Relaxed structures from a DFT study of Zn3P2 (P42/nmc)

They can include metastable forms and reference structures, such as a clean host or a free molecule. Learned potentials proposed many of the starting structures, and made any amorphous part.

A crystal (Zn3P2), relaxed in rev-vdW-DF2:
{"group": "P4_2/nmc", "origin": 2, "cell": {"a": 8.09, "c": 11.416}, "sites": [["P", "4c", 0.25, 0.75, 0.5049], ["P", "4d", 0.25, 0.25, 0.0034], ["P", "8f", 0.0043, 0.5043, 0.25], ["Zn", "8g", 0.0034, 0.75, 0.3999], ["Zn", "8g", 0.0342, 0.75, 0.8553], ["Zn", "8g", 0.0349, 0.25, 0.8636]]}

A crystal (Zn3P2), relaxed in rev-vdW-DF2:
{"group": "Ia-3", "cell": {"a": 11.43}, "sites": [["P", "8a", 0, 0, 0], ["P", "24d", 0, 0.25, 0.2589], ["Zn", "48e", 0.1076, 0.1464, 0.6172]]}
